Relaxed structures from a DFT study of Al on Ge's site next to interstitial F in Ge (Fd-3m); at the measured lattice

They can include metastable forms, forms that only their symmetry keeps from distorting, and reference structures, such as a clean host or a free molecule. Many lattices were held, and may come from another functional. Learned potentials proposed many of the starting structures, and made any amorphous part.

A supercell with the defect (1 Al, 1 F and 215 Ge atoms, charge -2), relaxed in r2SCAN:
217
Lattice="-16.9712 0.0001 0 -0.0001 16.9732 0 0 0 -16.9735" pbc="T T T"
Ge -16.263 0.713 -16.259
Ge -10.602 0.712 -16.268
Ge -4.953 0.706 -16.267
Ge -13.43 3.541 -16.268
Ge -7.77 3.548 -16.275
Ge -2.121 3.532 -16.259
Ge -16.266 6.364 -16.265
Ge -10.595 6.373 -16.275
Ge -4.928 6.388 -16.29
Ge -13.437 9.191 -16.267
Ge -7.755 9.215 -16.29
Ge -2.122 9.177 -16.269
Ge -10.611 12.023 -16.259
Ge -4.967 12.022 -16.27
Ge -7.779 14.849 -16.266
Ge -13.43 14.853 -16.259
Ge -16.233 12.02 -16.235
Ge -2.124 14.883 -16.235
Ge -12.019 2.124 -14.853
Ge -6.362 2.131 -14.859
Ge -14.846 4.953 -14.855
Ge -9.186 4.957 -14.859
Ge -3.536 4.963 -14.865
Ge -12.012 7.781 -14.859
Ge -6.357 7.786 -14.87
Ge -9.18 10.607 -14.864
Ge -3.533 10.611 -14.864
Ge -9.19 16.27 -14.855
Ge -0.705 2.122 -14.845
Ge -0.711 7.776 -14.847
Ge -14.829 10.61 -14.833
Ge -12.02 13.439 -14.845
Ge -6.367 13.433 -14.847
Ge -0.703 13.44 -14.847
Ge -14.85 16.266 -14.848
Ge -3.533 16.287 -14.832
Ge -13.436 0.707 -13.435
Ge -7.777 0.712 -13.442
Ge -2.12 0.715 -13.422
Ge -16.26 3.535 -13.436
Ge -10.603 3.54 -13.441
Ge -4.947 3.548 -13.45
Ge -13.43 6.366 -13.442
Ge -7.77 6.373 -13.45
Ge -2.121 6.357 -13.434
Ge -16.264 9.192 -13.435
Ge -10.595 9.197 -13.449
Ge -4.947 9.196 -13.443
Ge -13.428 12.024 -13.422
Ge -7.786 12.023 -13.433
Ge -2.124 12.02 -13.436
Ge -16.265 14.85 -13.429
Ge -10.608 14.855 -13.437
Ge -4.952 14.852 -13.435
Ge -14.851 2.118 -12.019
Ge -9.192 2.124 -12.025
Ge -3.539 2.134 -12.035
Ge -0.705 4.944 -12.024
Ge -12.019 4.951 -12.025
Ge -6.362 4.958 -12.032
Ge -14.845 7.777 -12.026
Ge -9.185 7.781 -12.032
Ge -3.535 7.779 -12.026
Ge -12.009 10.605 -12.035
Ge -6.364 10.608 -12.026
Ge -0.708 10.606 -12.019
Ge -14.854 13.434 -12.014
Ge -9.199 13.439 -12.024
Ge -3.538 13.436 -12.019
Ge -12.025 16.265 -12.019
Ge -6.366 16.271 -12.026
Ge -0.71 16.261 -12.014
Ge -16.266 0.699 -10.6
Ge -10.609 0.707 -10.608
Ge -4.95 0.72 -10.621
Ge -13.436 3.534 -10.608
Ge -7.777 3.541 -10.614
Ge -2.12 3.521 -10.616
Ge -16.263 6.358 -10.614
Ge -10.602 6.366 -10.614
Ge -4.952 6.365 -10.607
Ge -13.423 9.193 -10.621
Ge -7.778 9.191 -10.607
Ge -2.125 9.187 -10.602
Ge -16.27 12.019 -10.596
Ge -10.622 12.024 -10.616
Ge -4.957 12.019 -10.602
Ge -13.444 14.849 -10.6
Ge -2.125 14.845 -10.596
Ge -7.785 14.853 -10.614
Ge -12.025 2.118 -9.192
Ge -6.366 2.125 -9.199
Ge -0.71 2.112 -9.189
Ge -14.849 4.947 -9.194
Ge -3.533 4.931 -9.215
Ge -9.19 4.953 -9.198
Ge -12.018 7.777 -9.199
Ge -6.356 7.787 -9.183
Ge -0.695 7.772 -9.198
Ge -14.835 10.598 -9.208
Ge -9.212 10.61 -9.215
Ge -3.534 10.609 -9.188
Ge -12.03 13.434 -9.189
Ge -6.371 13.449 -9.198
Ge -0.727 13.417 -9.176
Ge -14.862 16.254 -9.182
Ge -9.196 16.266 -9.194
Ge -3.546 16.28 -9.208
Ge -13.444 0.699 -7.778
Ge -7.785 0.713 -7.781
Ge -2.125 0.695 -7.773
Ge -16.265 3.527 -7.779
Ge -10.608 3.535 -7.783
Ge -4.952 3.533 -7.78
Ge -2.124 6.334 -7.811
Ge -13.43 6.358 -7.781
Ge -7.779 6.364 -7.777
Ge -16.248 9.195 -7.795
Ge -10.61 9.192 -7.78
Ge -4.947 9.196 -7.758
Ge -13.448 12.019 -7.773
Ge -7.809 12.02 -7.811
Ge -16.278 14.837 -7.765
Ge -10.616 14.85 -7.779
Ge -4.949 14.868 -7.796
Ge -2.137 12.007 -7.746
Ge -14.854 2.112 -6.362
Ge -9.2 2.122 -6.367
Ge -3.538 2.118 -6.364
Ge -12.02 4.944 -6.367
Ge -6.367 4.946 -6.361
Ge -0.703 4.946 -6.369
Ge -3.523 7.725 -6.392
Ge -14.845 7.772 -6.377
Ge -9.197 7.776 -6.361
Ge -0.714 10.535 -6.358
Ge -12.025 10.606 -6.364
Ge -6.418 10.621 -6.391
Ge -9.197 13.441 -6.369
Ge -3.609 13.43 -6.358
Ge -12.03 16.261 -6.362
Ge -6.371 16.27 -6.377
Ge -14.868 13.417 -6.345
Ge -0.727 16.248 -6.345
Ge -10.622 0.715 -4.952
Ge -13.428 3.521 -4.952
Ge -7.786 3.532 -4.951
Ge -10.611 6.357 -4.951
Ge -2.118 9.061 -4.954
Ge -5.082 12.026 -4.954
Ge -16.27 0.695 -4.947
Ge -4.957 0.701 -4.947
Ge -2.124 3.535 -4.948
Ge -16.233 6.334 -4.948
Ge -4.967 6.368 -4.95
Ge -13.442 9.187 -4.947
Ge -7.776 9.177 -4.95
Ge -16.298 12.007 -4.935
Ge -10.608 12.02 -4.948
Ge -13.448 14.845 -4.947
Ge -2.137 14.817 -4.935
Ge -7.809 14.883 -4.948
F -2.277 11.866 -4.794
Al -3.316 10.828 -3.755
Ge -12.009 2.134 -3.533
Ge -6.364 2.124 -3.537
Ge -0.708 2.118 -3.534
Ge -14.828 4.931 -3.538
Ge -9.18 4.963 -3.535
Ge -3.533 4.963 -3.539
Ge -0.68 7.725 -3.549
Ge -12.018 7.779 -3.537
Ge -6.313 7.83 -3.508
Ge -14.855 10.61 -3.537
Ge -9.18 10.611 -3.539
Ge -12.025 13.436 -3.534
Ge -0.714 13.43 -3.463
Ge -6.418 13.464 -3.549
Ge -14.835 16.28 -3.526
Ge -9.212 16.287 -3.538
Ge -3.534 16.26 -3.537
Ge -4.805 9.339 -2.267
Ge -13.422 0.72 -2.121
Ge -7.778 0.706 -2.119
Ge -2.125 0.701 -2.115
Ge -16.264 3.533 -2.119
Ge -10.595 3.548 -2.125
Ge -4.947 3.542 -2.124
Ge -13.437 6.365 -2.119
Ge -7.755 6.388 -2.143
Ge -2.122 6.368 -2.105
Ge -16.286 9.196 -2.124
Ge -10.601 9.196 -2.124
Ge -13.442 12.019 -2.115
Ge -7.776 12.022 -2.105
Ge -4.948 14.83 -2.124
Ge -16.248 14.868 -2.122
Ge -10.61 14.852 -2.12
Ge -2.118 12.026 -1.989
Ge -3.564 7.83 -0.758
Ge -6.313 10.58 -0.758
Ge -14.845 2.125 -0.705
Ge -9.185 2.131 -0.709
Ge -3.535 2.124 -0.707
Ge -0.711 4.946 -0.704
Ge -12.012 4.958 -0.709
Ge -6.357 4.968 -0.715
Ge -14.86 7.788 -0.715
Ge -9.175 7.786 -0.714
Ge -12.018 10.609 -0.707
Ge -0.68 10.621 -0.653
Ge -14.845 13.449 -0.7
Ge -9.197 13.433 -0.704
Ge -3.523 13.464 -0.653
Ge -12.018 16.271 -0.705
Ge -6.356 16.255 -0.715
Ge -0.695 16.271 -0.7

A supercell with the defect (1 F and 216 Ge atoms, charge -1), relaxed in r2SCAN:
217
Lattice="-16.9712 0.0001 0 -0.0001 16.9732 0 0 0 -16.9735" pbc="T T T"
Ge -16.265 0.706 -16.266
Ge -10.607 0.707 -16.265
Ge -4.95 0.707 -16.266
Ge -13.437 3.536 -16.265
Ge -7.779 3.536 -16.268
Ge -2.123 3.532 -16.256
Ge -16.271 6.368 -16.271
Ge -10.607 6.365 -16.266
Ge -4.932 6.385 -16.285
Ge -13.435 9.193 -16.258
Ge -7.782 9.192 -16.257
Ge -16.274 12.013 -16.274
Ge -10.608 12.022 -16.265
Ge -4.946 12.016 -16.271
Ge -7.778 14.85 -16.265
Ge -13.434 14.853 -16.267
Ge -2.122 14.853 -16.258
Ge -2.12 9.196 -16.235
Ge -12.021 2.123 -14.852
Ge -6.363 2.124 -14.853
Ge -14.854 4.955 -14.857
Ge -9.19 4.951 -14.853
Ge -3.547 4.956 -14.859
Ge -6.359 7.769 -14.858
Ge -14.85 10.62 -14.853
Ge -12.022 13.438 -14.852
Ge -6.359 13.433 -14.857
Ge -0.696 13.437 -14.854
Ge -14.849 16.266 -14.852
Ge -9.191 16.266 -14.852
Ge -0.707 2.119 -14.849
Ge -12.018 7.781 -14.85
Ge -0.706 7.779 -14.836
Ge -9.195 10.608 -14.849
Ge -3.535 10.61 -14.835
Ge -3.534 16.269 -14.849
Ge -13.437 0.707 -13.437
Ge -7.778 0.707 -13.438
Ge -2.122 0.706 -13.432
Ge -16.265 3.536 -13.437
Ge -10.607 3.536 -13.438
Ge -4.947 3.536 -13.438
Ge -13.437 6.364 -13.437
Ge -7.779 6.367 -13.438
Ge -2.124 6.356 -13.435
Ge -16.257 9.194 -13.433
Ge -10.608 9.193 -13.433
Ge -4.959 9.191 -13.434
Ge -13.434 12.02 -13.434
Ge -7.779 12.022 -13.438
Ge -2.121 12.03 -13.433
Ge -4.951 14.85 -13.438
Ge -16.267 14.853 -13.435
Ge -10.608 14.851 -13.437
Ge -14.849 2.123 -12.024
Ge -9.192 2.122 -12.024
Ge -3.537 2.122 -12.023
Ge -0.708 4.948 -12.021
Ge -12.021 4.951 -12.024
Ge -6.363 4.951 -12.026
Ge -14.846 7.781 -12.02
Ge -9.192 7.778 -12.023
Ge -3.535 7.779 -12.025
Ge -12.019 10.609 -12.021
Ge -6.367 10.607 -12.021
Ge -0.706 10.609 -12.024
Ge -14.85 13.438 -12.024
Ge -9.192 13.438 -12.024
Ge -3.534 13.441 -12.021
Ge -12.021 16.266 -12.023
Ge -6.364 16.266 -12.024
Ge -0.706 16.267 -12.021
Ge -16.264 0.706 -10.607
Ge -10.608 0.706 -10.608
Ge -4.951 0.707 -10.609
Ge -13.437 3.536 -10.608
Ge -7.778 3.536 -10.609
Ge -2.122 3.531 -10.607
Ge -16.265 6.364 -10.607
Ge -10.607 6.364 -10.609
Ge -4.951 6.364 -10.608
Ge -13.433 9.193 -10.607
Ge -7.783 9.193 -10.607
Ge -2.122 9.192 -10.608
Ge -16.265 12.022 -10.607
Ge -10.608 12.023 -10.607
Ge -4.951 12.022 -10.608
Ge -13.437 14.85 -10.607
Ge -7.779 14.851 -10.608
Ge -2.122 14.854 -10.607
Ge -12.021 2.122 -9.194
Ge -6.364 2.123 -9.194
Ge -0.706 2.12 -9.196
Ge -3.535 4.948 -9.197
Ge -14.849 4.951 -9.194
Ge -9.191 4.951 -9.195
Ge -12.019 7.778 -9.197
Ge -6.366 7.781 -9.196
Ge -0.707 7.78 -9.193
Ge -14.848 10.607 -9.196
Ge -9.194 10.609 -9.196
Ge -3.536 10.608 -9.194
Ge -12.022 13.437 -9.193
Ge -6.364 13.438 -9.194
Ge -0.708 13.439 -9.195
Ge -14.849 16.265 -9.193
Ge -9.192 16.266 -9.194
Ge -3.536 16.269 -9.196
Ge -13.437 0.706 -7.778
Ge -7.779 0.707 -7.779
Ge -2.122 0.706 -7.782
Ge -16.267 3.533 -7.781
Ge -10.608 3.536 -7.779
Ge -4.951 3.536 -7.778
Ge -13.434 6.366 -7.781
Ge -7.779 6.364 -7.778
Ge -2.121 6.356 -7.781
Ge -16.258 9.191 -7.779
Ge -10.609 9.193 -7.782
Ge -4.958 9.194 -7.78
Ge -13.438 12.022 -7.777
Ge -7.782 12.021 -7.781
Ge -2.125 12.028 -7.78
Ge -16.265 14.849 -7.777
Ge -10.608 14.85 -7.778
Ge -4.949 14.853 -7.781
Ge -14.849 2.123 -6.365
Ge -9.192 2.123 -6.366
Ge -3.534 2.119 -6.369
Ge -12.021 4.951 -6.366
Ge -6.359 4.956 -6.361
Ge -0.695 4.953 -6.364
Ge -14.851 7.768 -6.364
Ge -9.195 7.781 -6.369
Ge -3.534 7.779 -6.379
Ge -12.019 10.607 -6.367
Ge -6.363 10.62 -6.365
Ge -0.709 10.607 -6.378
Ge -14.855 13.432 -6.36
Ge -9.192 13.438 -6.365
Ge -3.545 13.438 -6.365
Ge -12.022 16.266 -6.366
Ge -6.364 16.266 -6.366
Ge -0.708 16.268 -6.368
Ge -10.608 0.707 -4.951
Ge -7.778 3.536 -4.95
Ge -2.12 3.532 -4.959
Ge -13.436 9.191 -4.957
Ge -7.783 9.195 -4.958
Ge -2.124 9.193 -4.972
Ge -2.123 14.852 -4.955
Ge -16.265 0.706 -4.95
Ge -4.951 0.706 -4.95
Ge -13.435 3.534 -4.948
Ge -16.276 6.376 -4.939
Ge -10.608 6.364 -4.95
Ge -4.945 6.368 -4.943
Ge -16.271 12.014 -4.944
Ge -10.608 12.022 -4.949
Ge -4.942 12.015 -4.942
Ge -13.438 14.849 -4.95
Ge -7.782 14.854 -4.948
Ge -12.02 2.121 -3.538
Ge -6.367 2.119 -3.536
Ge -0.706 2.123 -3.537
Ge -9.194 4.948 -3.535
Ge -3.535 4.932 -3.536
Ge -14.852 4.954 -3.548
Ge -12.022 7.78 -3.537
Ge -6.381 7.78 -3.537
Ge -0.724 7.796 -3.518
Ge -14.835 10.607 -3.535
Ge -9.191 10.609 -3.537
Ge -3.523 10.595 -3.524
Ge -12.019 13.44 -3.535
Ge -6.364 13.438 -3.547
Ge -0.709 13.448 -3.535
Ge -14.847 16.268 -3.535
Ge -9.195 16.268 -3.537
Ge -3.535 16.266 -3.536
Ge -13.433 0.705 -2.121
Ge -7.784 0.706 -2.121
Ge -2.122 0.707 -2.121
Ge -16.256 3.532 -2.122
Ge -10.608 3.531 -2.121
Ge -4.96 3.532 -2.119
Ge -2.121 6.333 -2.122
Ge -13.434 6.356 -2.123
Ge -7.781 6.356 -2.119
Ge -16.242 9.194 -2.119
Ge -10.608 9.193 -2.121
Ge -4.98 9.196 -2.125
F -2.134 9.182 -2.108
Ge -13.434 12.029 -2.119
Ge -7.782 12.03 -2.122
Ge -2.124 12.042 -2.121
Ge -16.259 14.851 -2.12
Ge -10.608 14.854 -2.121
Ge -4.958 14.852 -2.122
Ge -14.846 2.119 -0.709
Ge -9.193 2.122 -0.706
Ge -3.535 2.124 -0.708
Ge -12.018 4.948 -0.708
Ge -0.706 4.934 -0.708
Ge -6.358 4.956 -0.695
Ge -14.836 7.779 -0.709
Ge -9.19 7.78 -0.708
Ge -3.505 7.812 -0.738
Ge -12.022 10.609 -0.707
Ge -6.38 10.608 -0.708
Ge -0.722 10.595 -0.72
Ge -14.85 13.437 -0.697
Ge -9.195 13.441 -0.708
Ge -3.533 13.451 -0.709
Ge -12.019 16.268 -0.707
Ge -6.366 16.269 -0.709
Ge -0.707 16.265 -0.708
